Relaxed crystal structures

LaCrO3 (R-3c), relaxed in r2SCAN+U+rVV10:
{"group": "R-3c", "cell": {"a": 5.518, "c": 13.253}, "sites": [["La", "6a", 0, 0, 0.25], ["Cr", "6b", 0, 0, 0], ["O", "18e", 0.4391, 0, 0.25]]}

TlCrO3 (R3c), relaxed in r2SCAN+U+rVV10:
{"group": "R3c", "cell": {"a": 5.384, "c": 13.271}, "sites": [["Tl", "6a", 0, 0, 0.287], ["Cr", "6a", 0, 0, 0.0271], ["O", "18b", 0.0684, 0.3389, 0.107]]}

TlCrO2 (R-3m), relaxed in r2SCAN+U+rVV10:
{"group": "R-3m", "cell": {"a": 3.059, "c": 19.117}, "sites": [["Tl", "3a", 0, 0, 0], ["Cr", "3b", 0, 0, 0.5], ["O", "6c", 0, 0, 0.2181]]}

RbCrO2 (R-3m), relaxed in r2SCAN+U+rVV10:
{"group": "R-3m", "cell": {"a": 3.102, "c": 18.548}, "sites": [["Rb", "3a", 0, 0, 0], ["Cr", "3b", 0, 0, 0.5], ["O", "6c", 0, 0, 0.2202]]}

AuCrO2 (P63/mmc), relaxed in r2SCAN+U+rVV10:
{"group": "P6_3/mmc", "cell": {"a": 3.006, "c": 12.194}, "sites": [["Au", "2c", "1/3", "2/3", 0.25], ["Cr", "2a", 0, 0, 0], ["O", "4f", "1/3", "2/3", 0.0803]]}
